Relaxed crystal structures

LuHfTaO6 (Imm2), relaxed in r2SCAN:
{"group": "Imm2", "cell": {"a": 3.614, "b": 5.099, "c": 10.586}, "sites": [["Hf", "2a", 0, 0, 0], ["Lu", "2a", 0, 0, 0.334], ["Ta", "2a", 0, 0, 0.6692], ["O", "4d", 0, 0.2691, 0.1617], ["O", "4d", 0, 0.2538, 0.5105], ["O", "4d", 0, 0.2347, 0.8274]]}

HfTaO3N (P21), relaxed in r2SCAN:
{"group": "P2_1", "cell": {"a": 4.887, "b": 5.161, "c": 5.172, "beta": 91}, "sites": [["Hf", "2a", 0.2691, 0.25, 0.0302], ["Ta", "2a", 0.7062, 0.2218, 0.5266], ["O", "2a", 0.0557, 0.1954, 0.3767], ["O", "2a", 0.9013, 0.1434, 0.8687], ["N", "2a", 0.4701, 0.4853, 0.7377], ["O", "2a", 0.5667, 0.4835, 0.2576]]}

HfO2 (P21212), relaxed in r2SCAN:
{"group": "P2_12_12", "cell": {"a": 5.007, "b": 5.251, "c": 4.959}, "sites": [["Hf", "4c", 0.2344, 0.2182, 0.2718], ["O", "4c", 0.7824, 0.1447, 0.1013], ["O", "2a", 0, 0, 0.5659], ["O", "2b", 0, 0.5, 0.4674]]}
